Relaxed structures from a DFT study of an adlayer of atomic I on Pt(111)

They can include metastable forms and reference structures, such as a clean host or a free molecule. Learned potentials proposed many of the starting structures, and made any amorphous part.

A slab (IPt76), relaxed in rev-vdW-DF2 with the first 38 atoms held:
77
Lattice="12.1874 0 0 -6.0937 10.5546 0 0 0 22.5" pbc="T T F"
Pt 0 0 6
Pt 4.811 0.555 6
Pt 9.622 1.111 6
Pt 2.245 1.667 6
Pt 7.056 2.222 6
Pt -0.321 2.777 6
Pt 4.49 3.333 6
Pt 9.301 3.889 6
Pt 1.924 4.444 6
Pt 6.735 5 6
Pt -0.641 5.555 6
Pt 4.169 6.111 6
Pt -3.207 6.666 6
Pt 1.604 7.222 6
Pt 6.414 7.777 6
Pt -0.962 8.333 6
Pt 3.849 8.888 6
Pt -3.528 9.444 6
Pt 1.283 9.999 6
Pt 3.207 0.37 8.283
Pt 8.018 0.926 8.283
Pt 0.641 1.481 8.283
Pt 5.452 2.037 8.283
Pt 10.263 2.592 8.283
Pt 2.886 3.148 8.283
Pt 7.697 3.703 8.283
Pt 0.321 4.259 8.283
Pt 5.132 4.814 8.283
Pt -2.245 5.37 8.283
Pt 2.566 5.925 8.283
Pt 7.377 6.481 8.283
Pt 0 7.036 8.283
Pt 4.811 7.592 8.283
Pt -2.566 8.147 8.283
Pt 2.245 8.703 8.283
Pt -5.132 9.258 8.283
Pt -0.321 9.814 8.283
Pt 4.49 10.369 8.283
Pt 1.61 0.185 10.534
Pt 6.411 0.739 10.535
Pt 11.226 1.294 10.534
Pt 3.846 1.851 10.536
Pt 8.662 2.401 10.536
Pt 1.282 2.96 10.538
Pt 6.094 3.517 10.537
Pt 3.533 4.632 10.537
Pt 8.344 5.178 10.537
Pt 5.779 6.297 10.534
Pt -4.163 7.964 10.538
Pt 5.456 9.069 10.533
Pt 2.892 10.178 10.538
Pt -1.272 4.088 10.571
Pt 0.963 5.744 10.562
Pt -1.594 6.849 10.561
Pt 3.193 7.403 10.57
Pt 0.643 8.511 10.561
Pt -1.91 9.611 10.571
Pt 0.011 0.004 12.837
Pt 4.806 0.618 12.843
Pt 9.632 1.115 12.837
Pt 2.252 1.672 12.843
Pt 7.054 2.237 12.837
Pt -0.31 2.728 12.843
Pt 4.503 3.346 12.841
Pt 9.267 3.861 12.841
Pt 1.959 4.416 12.816
Pt 6.74 5.001 12.837
Pt 4.231 6.101 12.842
Pt -3.24 6.665 12.816
Pt 6.424 7.789 12.841
Pt 3.902 8.921 12.844
Pt -3.566 9.476 12.845
Pt 1.304 10.049 12.813
Pt -0.684 5.435 12.86
Pt 1.743 7.245 12.859
Pt -1.034 8.449 12.862
I 0.001 7.035 14.892

A slab (I2Pt76), relaxed in rev-vdW-DF2 with the first 38 atoms held:
78
Lattice="12.1874 0 0 -6.0937 10.5546 0 0 0 22.5" pbc="T T F"
Pt 0 0 6
Pt 4.811 0.555 6
Pt 9.622 1.111 6
Pt 2.245 1.667 6
Pt 7.056 2.222 6
Pt -0.321 2.777 6
Pt 4.49 3.333 6
Pt 9.301 3.889 6
Pt 1.924 4.444 6
Pt 6.735 5 6
Pt -0.641 5.555 6
Pt 4.169 6.111 6
Pt -3.207 6.666 6
Pt 1.604 7.222 6
Pt 6.414 7.777 6
Pt -0.962 8.333 6
Pt 3.849 8.888 6
Pt -3.528 9.444 6
Pt 1.283 9.999 6
Pt 3.207 0.37 8.283
Pt 8.018 0.926 8.283
Pt 0.641 1.481 8.283
Pt 5.452 2.037 8.283
Pt 10.263 2.592 8.283
Pt 2.886 3.148 8.283
Pt 7.697 3.703 8.283
Pt 0.321 4.259 8.283
Pt 5.132 4.814 8.283
Pt -2.245 5.37 8.283
Pt 2.566 5.925 8.283
Pt 7.377 6.481 8.283
Pt 0 7.036 8.283
Pt 4.811 7.592 8.283
Pt -2.566 8.147 8.283
Pt 2.245 8.703 8.283
Pt -5.132 9.258 8.283
Pt -0.321 9.814 8.283
Pt 4.49 10.369 8.283
Pt 1.616 0.18 10.55
Pt 11.229 1.296 10.53
Pt 8.665 2.4 10.53
Pt 6.098 3.51 10.534
Pt 3.529 4.628 10.528
Pt 8.341 5.177 10.529
Pt 5.778 6.292 10.529
Pt 5.456 9.062 10.531
Pt 2.894 10.181 10.53
Pt 6.392 0.736 10.565
Pt 3.847 1.842 10.553
Pt 1.294 2.941 10.566
Pt -1.266 4.09 10.564
Pt 0.957 5.743 10.552
Pt -1.601 6.848 10.553
Pt 3.188 7.401 10.565
Pt -4.157 7.981 10.569
Pt 0.644 8.516 10.552
Pt -1.914 9.615 10.584
Pt 9.635 1.112 12.845
Pt 7.106 2.249 12.846
Pt 4.517 3.369 12.817
Pt 9.278 3.858 12.845
Pt 1.952 4.469 12.817
Pt 6.739 4.987 12.839
Pt 4.218 6.097 12.844
Pt -3.243 6.605 12.825
Pt 6.383 7.742 12.848
Pt -0.998 8.395 12.83
Pt 3.893 8.908 12.845
Pt 1.358 10.027 12.823
Pt 6.07 10.545 12.816
Pt 4.937 0.615 12.872
Pt 2.181 1.757 12.854
Pt -0.36 2.741 12.853
Pt -0.685 5.439 12.863
Pt 1.734 7.245 12.862
Pt -3.607 9.338 12.876
I 3.196 0.375 14.926
I 0.013 7.009 14.928

A slab (I2Pt76), relaxed in rev-vdW-DF2 with the first 38 atoms held:
78
Lattice="12.1874 0 0 -6.0937 10.5546 0 0 0 22.5" pbc="T T F"
Pt 0 0 6
Pt 4.811 0.555 6
Pt 9.622 1.111 6
Pt 2.245 1.667 6
Pt 7.056 2.222 6
Pt -0.321 2.777 6
Pt 4.49 3.333 6
Pt 9.301 3.889 6
Pt 1.924 4.444 6
Pt 6.735 5 6
Pt -0.641 5.555 6
Pt 4.169 6.111 6
Pt -3.207 6.666 6
Pt 1.604 7.222 6
Pt 6.414 7.777 6
Pt -0.962 8.333 6
Pt 3.849 8.888 6
Pt -3.528 9.444 6
Pt 1.283 9.999 6
Pt 3.207 0.37 8.283
Pt 8.018 0.926 8.283
Pt 0.641 1.481 8.283
Pt 5.452 2.037 8.283
Pt 10.263 2.592 8.283
Pt 2.886 3.148 8.283
Pt 7.697 3.703 8.283
Pt 0.321 4.259 8.283
Pt 5.132 4.814 8.283
Pt -2.245 5.37 8.283
Pt 2.566 5.925 8.283
Pt 7.377 6.481 8.283
Pt 0 7.036 8.283
Pt 4.811 7.592 8.283
Pt -2.566 8.147 8.283
Pt 2.245 8.703 8.283
Pt -5.132 9.258 8.283
Pt -0.321 9.814 8.283
Pt 4.49 10.369 8.283
Pt 3.854 1.849 10.548
Pt 8.668 2.4 10.548
Pt 6.101 3.516 10.532
Pt -1.277 4.068 10.547
Pt 3.525 4.624 10.529
Pt 0.964 5.731 10.533
Pt 5.781 6.291 10.53
Pt -1.612 6.846 10.531
Pt 3.204 7.403 10.531
Pt 0.645 8.512 10.531
Pt 5.449 9.062 10.532
Pt 1.612 0.185 10.552
Pt 6.399 0.729 10.564
Pt 11.226 1.299 10.555
Pt 1.28 2.94 10.598
Pt 8.352 5.164 10.562
Pt -4.164 7.977 10.564
Pt -1.928 9.63 10.555
Pt 2.897 10.201 10.563
Pt 7.061 2.246 12.818
Pt 4.511 3.38 12.818
Pt 6.707 5.022 12.848
Pt -0.623 5.593 12.819
Pt 4.174 6.116 12.84
Pt -3.211 6.664 12.85
Pt 1.617 7.214 12.845
Pt -0.94 8.306 12.818
Pt 3.845 8.833 12.848
Pt 1.294 9.939 12.849
Pt 6.082 10.513 12.794
Pt 4.924 0.562 12.855
Pt 9.578 0.995 12.862
Pt 2.237 1.749 12.862
Pt -0.244 2.825 12.861
Pt 9.241 3.972 12.856
Pt 1.959 4.509 12.854
Pt 6.38 7.748 12.85
Pt -3.57 9.34 12.861
I 3.219 0.346 14.94
I 10.243 2.568 14.937

A slab (I2Pt76), relaxed in rev-vdW-DF2 with the first 38 atoms held:
78
Lattice="12.1874 0 0 -6.0937 10.5546 0 0 0 22.5" pbc="T T F"
Pt 0 0 6
Pt 4.811 0.555 6
Pt 9.622 1.111 6
Pt 2.245 1.667 6
Pt 7.056 2.222 6
Pt -0.321 2.777 6
Pt 4.49 3.333 6
Pt 9.301 3.889 6
Pt 1.924 4.444 6
Pt 6.735 5 6
Pt -0.641 5.555 6
Pt 4.169 6.111 6
Pt -3.207 6.666 6
Pt 1.604 7.222 6
Pt 6.414 7.777 6
Pt -0.962 8.333 6
Pt 3.849 8.888 6
Pt -3.528 9.444 6
Pt 1.283 9.999 6
Pt 3.207 0.37 8.283
Pt 8.018 0.926 8.283
Pt 0.641 1.481 8.283
Pt 5.452 2.037 8.283
Pt 10.263 2.592 8.283
Pt 2.886 3.148 8.283
Pt 7.697 3.703 8.283
Pt 0.321 4.259 8.283
Pt 5.132 4.814 8.283
Pt -2.245 5.37 8.283
Pt 2.566 5.925 8.283
Pt 7.377 6.481 8.283
Pt 0 7.036 8.283
Pt 4.811 7.592 8.283
Pt -2.566 8.147 8.283
Pt 2.245 8.703 8.283
Pt -5.132 9.258 8.283
Pt -0.321 9.814 8.283
Pt 4.49 10.369 8.283
Pt 3.849 1.846 10.548
Pt 8.667 2.39 10.544
Pt 6.1 3.515 10.53
Pt -1.268 4.061 10.55
Pt 3.521 4.624 10.531
Pt 8.336 5.182 10.527
Pt 0.956 5.737 10.535
Pt 5.772 6.293 10.531
Pt -1.612 6.844 10.535
Pt 3.204 7.402 10.529
Pt 0.642 8.515 10.53
Pt 2.893 10.193 10.543
Pt 1.603 0.18 10.574
Pt 6.397 0.735 10.566
Pt 11.232 1.297 10.557
Pt 1.288 2.944 10.582
Pt -4.16 7.977 10.571
Pt 5.463 9.076 10.551
Pt -1.929 9.631 10.556
Pt 4.937 0.573 12.848
Pt 2.212 1.779 12.85
Pt 7.067 2.27 12.84
Pt 4.507 3.381 12.816
Pt 9.279 3.916 12.822
Pt 1.931 4.515 12.843
Pt 6.731 4.999 12.843
Pt -0.645 5.59 12.843
Pt 4.166 6.111 12.837
Pt -3.208 6.615 12.849
Pt 1.603 7.225 12.843
Pt 6.382 7.715 12.847
Pt -0.942 8.306 12.818
Pt 3.83 8.841 12.824
Pt 1.306 9.958 12.837
Pt 9.555 1.101 12.865
Pt -0.34 2.869 12.885
Pt -3.56 9.309 12.869
Pt 6.082 10.486 12.855
I 3.243 0.347 14.912
I 11.194 1.316 15.019

A slab (I3Pt76), relaxed in rev-vdW-DF2 with the first 38 atoms held:
79
Lattice="12.1874 0 0 -6.0937 10.5546 0 0 0 22.5" pbc="T T F"
Pt 0 0 6
Pt 4.811 0.555 6
Pt 9.622 1.111 6
Pt 2.245 1.667 6
Pt 7.056 2.222 6
Pt -0.321 2.777 6
Pt 4.49 3.333 6
Pt 9.301 3.889 6
Pt 1.924 4.444 6
Pt 6.735 5 6
Pt -0.641 5.555 6
Pt 4.169 6.111 6
Pt -3.207 6.666 6
Pt 1.604 7.222 6
Pt 6.414 7.777 6
Pt -0.962 8.333 6
Pt 3.849 8.888 6
Pt -3.528 9.444 6
Pt 1.283 9.999 6
Pt 3.207 0.37 8.283
Pt 8.018 0.926 8.283
Pt 0.641 1.481 8.283
Pt 5.452 2.037 8.283
Pt 10.263 2.592 8.283
Pt 2.886 3.148 8.283
Pt 7.697 3.703 8.283
Pt 0.321 4.259 8.283
Pt 5.132 4.814 8.283
Pt -2.245 5.37 8.283
Pt 2.566 5.925 8.283
Pt 7.377 6.481 8.283
Pt 0 7.036 8.283
Pt 4.811 7.592 8.283
Pt -2.566 8.147 8.283
Pt 2.245 8.703 8.283
Pt -5.132 9.258 8.283
Pt -0.321 9.814 8.283
Pt 4.49 10.369 8.283
Pt 1.606 0.18 10.539
Pt 11.222 1.294 10.525
Pt 3.845 1.839 10.543
Pt 8.663 2.397 10.524
Pt 3.527 4.626 10.519
Pt 8.342 5.18 10.542
Pt 0.958 5.746 10.543
Pt 5.786 6.293 10.542
Pt 0.643 8.515 10.541
Pt 2.895 10.183 10.523
Pt 6.387 0.74 10.558
Pt 1.29 2.939 10.562
Pt 6.107 3.53 10.562
Pt -1.26 4.092 10.561
Pt -1.618 6.842 10.576
Pt 3.189 7.406 10.561
Pt -4.159 7.976 10.576
Pt 5.466 9.041 10.561
Pt -1.909 9.61 10.578
Pt 12.145 0.032 12.825
Pt 4.469 3.34 12.814
Pt 9.302 3.824 12.824
Pt 1.94 4.461 12.816
Pt 4.18 6.089 12.814
Pt -3.132 6.629 12.836
Pt -0.965 8.409 12.841
Pt -3.586 9.395 12.839
Pt 1.343 10.022 12.822
Pt 4.925 0.613 12.87
Pt 9.629 1.109 12.856
Pt 2.175 1.752 12.855
Pt 7.114 2.199 12.85
Pt -0.357 2.737 12.858
Pt 6.702 4.887 12.853
Pt -0.645 5.423 12.876
Pt 1.716 7.244 12.855
Pt 6.315 7.847 12.875
Pt 3.841 8.94 12.854
I 3.199 0.395 14.953
I 7.342 6.445 14.951
I 0.026 7.009 14.955

A slab (I3Pt76), relaxed in rev-vdW-DF2 with the first 38 atoms held:
79
Lattice="12.1874 0 0 -6.0937 10.5546 0 0 0 22.5" pbc="T T F"
Pt 0 0 6
Pt 4.811 0.555 6
Pt 9.622 1.111 6
Pt 2.245 1.667 6
Pt 7.056 2.222 6
Pt -0.321 2.777 6
Pt 4.49 3.333 6
Pt 9.301 3.889 6
Pt 1.924 4.444 6
Pt 6.735 5 6
Pt -0.641 5.555 6
Pt 4.169 6.111 6
Pt -3.207 6.666 6
Pt 1.604 7.222 6
Pt 6.414 7.777 6
Pt -0.962 8.333 6
Pt 3.849 8.888 6
Pt -3.528 9.444 6
Pt 1.283 9.999 6
Pt 3.207 0.37 8.283
Pt 8.018 0.926 8.283
Pt 0.641 1.481 8.283
Pt 5.452 2.037 8.283
Pt 10.263 2.592 8.283
Pt 2.886 3.148 8.283
Pt 7.697 3.703 8.283
Pt 0.321 4.259 8.283
Pt 5.132 4.814 8.283
Pt -2.245 5.37 8.283
Pt 2.566 5.925 8.283
Pt 7.377 6.481 8.283
Pt 0 7.036 8.283
Pt 4.811 7.592 8.283
Pt -2.566 8.147 8.283
Pt 2.245 8.703 8.283
Pt -5.132 9.258 8.283
Pt -0.321 9.814 8.283
Pt 4.49 10.369 8.283
Pt 1.6 0.189 10.544
Pt 6.417 0.732 10.538
Pt 11.23 1.287 10.539
Pt 1.293 2.962 10.54
Pt 6.091 3.509 10.523
Pt 3.533 4.625 10.525
Pt 8.353 5.179 10.543
Pt 5.773 6.297 10.527
Pt 3.214 7.399 10.524
Pt 0.643 8.509 10.548
Pt -1.921 9.624 10.539
Pt 3.844 1.828 10.593
Pt 8.674 2.423 10.56
Pt -1.271 4.058 10.573
Pt 0.935 5.73 10.562
Pt -1.598 6.857 10.574
Pt -4.16 7.932 10.562
Pt 5.468 9.092 10.557
Pt 2.867 10.172 10.555
Pt 9.636 1.074 12.822
Pt 7.035 2.227 12.815
Pt -0.346 2.817 12.824
Pt 2 4.465 12.829
Pt 6.71 4.995 12.815
Pt 1.676 7.207 12.825
Pt -0.983 8.267 12.827
Pt -3.546 9.456 12.796
Pt 4.794 0.629 12.862
Pt 2.319 1.711 12.863
Pt 4.521 3.387 12.853
Pt 9.238 3.792 12.864
Pt -0.513 5.565 12.884
Pt 4.189 6.103 12.853
Pt -3.301 6.728 12.865
Pt 6.369 7.739 12.857
Pt 3.863 8.833 12.851
Pt 1.388 9.993 12.853
Pt 6.056 10.442 12.868
I -2.263 5.351 14.947
I 0.636 1.44 14.968
I -0.306 9.803 14.964

A slab (I3Pt76), relaxed in rev-vdW-DF2 with the first 38 atoms held:
79
Lattice="12.1874 0 0 -6.0937 10.5546 0 0 0 22.5" pbc="T T F"
Pt 0 0 6
Pt 4.811 0.555 6
Pt 9.622 1.111 6
Pt 2.245 1.667 6
Pt 7.056 2.222 6
Pt -0.321 2.777 6
Pt 4.49 3.333 6
Pt 9.301 3.889 6
Pt 1.924 4.444 6
Pt 6.735 5 6
Pt -0.641 5.555 6
Pt 4.169 6.111 6
Pt -3.207 6.666 6
Pt 1.604 7.222 6
Pt 6.414 7.777 6
Pt -0.962 8.333 6
Pt 3.849 8.888 6
Pt -3.528 9.444 6
Pt 1.283 9.999 6
Pt 3.207 0.37 8.283
Pt 8.018 0.926 8.283
Pt 0.641 1.481 8.283
Pt 5.452 2.037 8.283
Pt 10.263 2.592 8.283
Pt 2.886 3.148 8.283
Pt 7.697 3.703 8.283
Pt 0.321 4.259 8.283
Pt 5.132 4.814 8.283
Pt -2.245 5.37 8.283
Pt 2.566 5.925 8.283
Pt 7.377 6.481 8.283
Pt 0 7.036 8.283
Pt 4.811 7.592 8.283
Pt -2.566 8.147 8.283
Pt 2.245 8.703 8.283
Pt -5.132 9.258 8.283
Pt -0.321 9.814 8.283
Pt 4.49 10.369 8.283
Pt 1.594 0.176 10.524
Pt 6.41 0.741 10.546
Pt 3.857 1.848 10.544
Pt 1.281 2.967 10.55
Pt -1.272 4.069 10.54
Pt 8.343 5.182 10.547
Pt 0.97 5.74 10.537
Pt 5.774 6.287 10.54
Pt 3.211 7.402 10.527
Pt -4.163 7.951 10.539
Pt 0.636 8.511 10.522
Pt 2.899 10.18 10.526
Pt 11.232 1.314 10.556
Pt 8.638 2.389 10.56
Pt 6.103 3.529 10.571
Pt 3.524 4.6 10.593
Pt -1.61 6.829 10.588
Pt 5.464 9.051 10.558
Pt -1.915 9.639 10.558
Pt 2.231 1.634 12.795
Pt 9.335 3.869 12.797
Pt 6.717 4.934 12.828
Pt 4.159 6.167 12.831
Pt 1.623 7.261 12.824
Pt -3.553 9.449 12.816
Pt 1.309 9.972 12.817
Pt 4.777 0.455 12.855
Pt 9.638 1.056 12.856
Pt 7.165 2.186 12.868
Pt -0.352 2.675 12.866
Pt 4.439 3.381 12.872
Pt 1.979 4.484 12.86
Pt -0.646 5.616 12.861
Pt -3.127 6.702 12.86
Pt 6.353 7.854 12.856
Pt -0.918 8.342 12.854
Pt 3.826 8.899 12.853
Pt 6.082 10.544 12.852
I 5.447 1.991 14.965
I 0.311 4.214 14.985
I 7.371 6.475 14.963

A slab (I3Pt76), relaxed in rev-vdW-DF2 with the first 38 atoms held:
79
Lattice="12.1874 0 0 -6.0937 10.5546 0 0 0 22.5" pbc="T T F"
Pt 0 0 6
Pt 4.811 0.555 6
Pt 9.622 1.111 6
Pt 2.245 1.667 6
Pt 7.056 2.222 6
Pt -0.321 2.777 6
Pt 4.49 3.333 6
Pt 9.301 3.889 6
Pt 1.924 4.444 6
Pt 6.735 5 6
Pt -0.641 5.555 6
Pt 4.169 6.111 6
Pt -3.207 6.666 6
Pt 1.604 7.222 6
Pt 6.414 7.777 6
Pt -0.962 8.333 6
Pt 3.849 8.888 6
Pt -3.528 9.444 6
Pt 1.283 9.999 6
Pt 3.207 0.37 8.283
Pt 8.018 0.926 8.283
Pt 0.641 1.481 8.283
Pt 5.452 2.037 8.283
Pt 10.263 2.592 8.283
Pt 2.886 3.148 8.283
Pt 7.697 3.703 8.283
Pt 0.321 4.259 8.283
Pt 5.132 4.814 8.283
Pt -2.245 5.37 8.283
Pt 2.566 5.925 8.283
Pt 7.377 6.481 8.283
Pt 0 7.036 8.283
Pt 4.811 7.592 8.283
Pt -2.566 8.147 8.283
Pt 2.245 8.703 8.283
Pt -5.132 9.258 8.283
Pt -0.321 9.814 8.283
Pt 4.49 10.369 8.283
Pt 6.42 0.745 10.527
Pt 3.854 1.845 10.525
Pt 1.276 2.948 10.545
Pt -1.282 4.07 10.545
Pt 3.531 4.622 10.52
Pt 0.952 5.735 10.54
Pt 5.785 6.29 10.545
Pt -4.161 7.96 10.541
Pt 0.647 8.508 10.526
Pt -1.915 9.627 10.526
Pt 2.9 10.178 10.537
Pt 1.583 0.177 10.565
Pt 11.23 1.292 10.562
Pt 8.673 2.395 10.573
Pt 6.11 3.538 10.566
Pt 8.342 5.174 10.568
Pt -1.614 6.84 10.575
Pt 3.222 7.419 10.559
Pt 5.466 9.06 10.572
Pt 4.83 0.553 12.849
Pt 9.547 1.157 12.838
Pt 2.322 1.669 12.846
Pt -0.243 2.763 12.845
Pt 4.473 3.294 12.848
Pt 1.97 4.432 12.821
Pt 4.149 6.052 12.822
Pt 1.599 7.205 12.836
Pt 6.382 7.831 12.818
Pt -0.913 8.374 12.843
Pt -3.443 9.468 12.828
Pt 1.263 9.99 12.815
Pt 0.138 0.028 12.878
Pt 7.003 2.179 12.855
Pt 9.271 3.891 12.854
Pt 6.672 4.891 12.875
Pt -0.573 5.595 12.874
Pt -3.103 6.716 12.85
Pt 3.785 8.783 12.86
I 7.348 6.475 14.947
I 4.487 10.326 14.939
I -1.235 4.08 15.041

A slab (I4Pt76), relaxed in rev-vdW-DF2 with the first 38 atoms held:
80
Lattice="12.1874 0 0 -6.0937 10.5546 0 0 0 22.5" pbc="T T F"
Pt 0 0 6
Pt 4.811 0.555 6
Pt 9.622 1.111 6
Pt 2.245 1.667 6
Pt 7.056 2.222 6
Pt -0.321 2.777 6
Pt 4.49 3.333 6
Pt 9.301 3.889 6
Pt 1.924 4.444 6
Pt 6.735 5 6
Pt -0.641 5.555 6
Pt 4.169 6.111 6
Pt -3.207 6.666 6
Pt 1.604 7.222 6
Pt 6.414 7.777 6
Pt -0.962 8.333 6
Pt 3.849 8.888 6
Pt -3.528 9.444 6
Pt 1.283 9.999 6
Pt 3.207 0.37 8.283
Pt 8.018 0.926 8.283
Pt 0.641 1.481 8.283
Pt 5.452 2.037 8.283
Pt 10.263 2.592 8.283
Pt 2.886 3.148 8.283
Pt 7.697 3.703 8.283
Pt 0.321 4.259 8.283
Pt 5.132 4.814 8.283
Pt -2.245 5.37 8.283
Pt 2.566 5.925 8.283
Pt 7.377 6.481 8.283
Pt 0 7.036 8.283
Pt 4.811 7.592 8.283
Pt -2.566 8.147 8.283
Pt 2.245 8.703 8.283
Pt -5.132 9.258 8.283
Pt -0.321 9.814 8.283
Pt 4.49 10.369 8.283
Pt 6.411 0.741 10.523
Pt 3.849 1.839 10.521
Pt -1.284 4.069 10.537
Pt 3.529 4.621 10.53
Pt -4.165 7.958 10.53
Pt -1.915 9.625 10.522
Pt 2.888 10.179 10.529
Pt 1.577 0.18 10.559
Pt 11.229 1.294 10.554
Pt 8.667 2.393 10.569
Pt 1.285 2.968 10.573
Pt 6.112 3.538 10.563
Pt 8.34 5.178 10.557
Pt 0.96 5.736 10.553
Pt 5.763 6.284 10.565
Pt -1.613 6.844 10.57
Pt 3.215 7.415 10.566
Pt 0.657 8.486 10.56
Pt 5.467 9.056 10.566
Pt 9.538 1.151 12.839
Pt -0.299 2.737 12.847
Pt 4.486 3.26 12.828
Pt 9.258 3.879 12.844
Pt 1.928 4.336 12.839
Pt -0.622 5.586 12.846
Pt 4.247 6.074 12.822
Pt -3.123 6.715 12.841
Pt 6.408 7.846 12.826
Pt 3.795 8.831 12.823
Pt -3.464 9.463 12.826
Pt 1.236 10.03 12.827
Pt 0.12 0.027 12.876
Pt 4.816 0.549 12.86
Pt 2.315 1.624 12.854
Pt 6.999 2.172 12.86
Pt 6.704 4.869 12.885
Pt 1.521 7.301 12.875
Pt -0.966 8.399 12.857
I 2.579 5.912 14.96
I 7.355 6.473 14.967
I 4.485 10.333 14.963
I -1.279 4.065 15.052

A slab (I4Pt76), relaxed in rev-vdW-DF2 with the first 38 atoms held:
80
Lattice="12.1874 0 0 -6.0937 10.5546 0 0 0 22.5" pbc="T T F"
Pt 0 0 6
Pt 4.811 0.555 6
Pt 9.622 1.111 6
Pt 2.245 1.667 6
Pt 7.056 2.222 6
Pt -0.321 2.777 6
Pt 4.49 3.333 6
Pt 9.301 3.889 6
Pt 1.924 4.444 6
Pt 6.735 5 6
Pt -0.641 5.555 6
Pt 4.169 6.111 6
Pt -3.207 6.666 6
Pt 1.604 7.222 6
Pt 6.414 7.777 6
Pt -0.962 8.333 6
Pt 3.849 8.888 6
Pt -3.528 9.444 6
Pt 1.283 9.999 6
Pt 3.207 0.37 8.283
Pt 8.018 0.926 8.283
Pt 0.641 1.481 8.283
Pt 5.452 2.037 8.283
Pt 10.263 2.592 8.283
Pt 2.886 3.148 8.283
Pt 7.697 3.703 8.283
Pt 0.321 4.259 8.283
Pt 5.132 4.814 8.283
Pt -2.245 5.37 8.283
Pt 2.566 5.925 8.283
Pt 7.377 6.481 8.283
Pt 0 7.036 8.283
Pt 4.811 7.592 8.283
Pt -2.566 8.147 8.283
Pt 2.245 8.703 8.283
Pt -5.132 9.258 8.283
Pt -0.321 9.814 8.283
Pt 4.49 10.369 8.283
Pt 11.225 1.288 10.517
Pt 8.661 2.404 10.536
Pt 1.299 2.96 10.536
Pt 8.341 5.176 10.533
Pt 3.215 7.402 10.532
Pt 0.637 8.519 10.536
Pt 5.454 9.067 10.533
Pt -1.918 9.619 10.533
Pt 1.617 0.207 10.56
Pt 6.437 0.756 10.566
Pt 3.862 1.829 10.566
Pt 6.071 3.509 10.568
Pt -1.305 4.071 10.555
Pt 3.535 4.644 10.567
Pt 0.971 5.703 10.555
Pt 5.789 6.276 10.574
Pt -1.586 6.869 10.551
Pt -4.195 7.958 10.551
Pt 2.877 10.154 10.59
Pt 12.176 0.004 12.825
Pt 4.758 0.57 12.835
Pt 9.672 1.129 12.83
Pt 7.076 2.14 12.841
Pt -0.307 2.752 12.82
Pt 4.557 3.333 12.847
Pt 6.733 5.07 12.841
Pt 4.118 6.064 12.841
Pt -3.185 6.651 12.823
Pt 1.588 7.223 12.799
Pt -3.512 9.417 12.827
Pt 2.184 1.574 12.871
Pt 9.407 3.89 12.857
Pt 1.838 4.497 12.869
Pt -0.647 5.546 12.861
Pt 6.51 7.819 12.868
Pt -0.993 8.235 12.863
Pt 3.843 8.946 12.859
Pt 1.356 9.983 12.875
I 2.853 3.127 14.983
I 7.725 3.691 14.984
I 4.811 7.592 14.997
I -0.335 9.758 14.998

A slab (I4Pt76), relaxed in rev-vdW-DF2 with the first 38 atoms held:
80
Lattice="12.1874 0 0 -6.0937 10.5546 0 0 0 22.5" pbc="T T F"
Pt 0 0 6
Pt 4.811 0.555 6
Pt 9.622 1.111 6
Pt 2.245 1.667 6
Pt 7.056 2.222 6
Pt -0.321 2.777 6
Pt 4.49 3.333 6
Pt 9.301 3.889 6
Pt 1.924 4.444 6
Pt 6.735 5 6
Pt -0.641 5.555 6
Pt 4.169 6.111 6
Pt -3.207 6.666 6
Pt 1.604 7.222 6
Pt 6.414 7.777 6
Pt -0.962 8.333 6
Pt 3.849 8.888 6
Pt -3.528 9.444 6
Pt 1.283 9.999 6
Pt 3.207 0.37 8.283
Pt 8.018 0.926 8.283
Pt 0.641 1.481 8.283
Pt 5.452 2.037 8.283
Pt 10.263 2.592 8.283
Pt 2.886 3.148 8.283
Pt 7.697 3.703 8.283
Pt 0.321 4.259 8.283
Pt 5.132 4.814 8.283
Pt -2.245 5.37 8.283
Pt 2.566 5.925 8.283
Pt 7.377 6.481 8.283
Pt 0 7.036 8.283
Pt 4.811 7.592 8.283
Pt -2.566 8.147 8.283
Pt 2.245 8.703 8.283
Pt -5.132 9.258 8.283
Pt -0.321 9.814 8.283
Pt 4.49 10.369 8.283
Pt 1.602 0.177 10.536
Pt 3.855 1.847 10.532
Pt 8.658 2.399 10.533
Pt 6.103 3.514 10.533
Pt 8.34 5.183 10.535
Pt 3.211 7.401 10.537
Pt 0.64 8.517 10.532
Pt -1.929 9.631 10.537
Pt 2.884 10.173 10.533
Pt 6.416 0.737 10.623
Pt 11.244 1.316 10.559
Pt 1.292 2.952 10.566
Pt -1.287 4.065 10.565
Pt 3.501 4.625 10.554
Pt 0.968 5.745 10.564
Pt 5.794 6.271 10.552
Pt -1.588 6.818 10.556
Pt -4.159 7.984 10.55
Pt 5.427 9.06 10.55
Pt 9.619 1.077 12.798
Pt 2.213 1.7 12.824
Pt 4.521 3.341 12.8
Pt 9.359 3.892 12.822
Pt 4.196 6.123 12.829
Pt -3.234 6.669 12.828
Pt 1.59 7.163 12.825
Pt -0.984 8.343 12.799
Pt 6.102 10.514 12.831
Pt 4.843 0.562 12.868
Pt 7.045 2.182 12.87
Pt -0.358 2.663 12.879
Pt 2.033 4.455 12.873
Pt 6.692 5.073 12.865
Pt -0.705 5.637 12.876
Pt 6.418 7.772 12.861
Pt 3.939 8.884 12.86
Pt -3.57 9.355 12.867
Pt 1.258 10.019 12.868
I 3.179 0.333 15.006
I 7.689 3.717 15.004
I 0.314 4.24 14.968
I 2.264 8.678 15.003
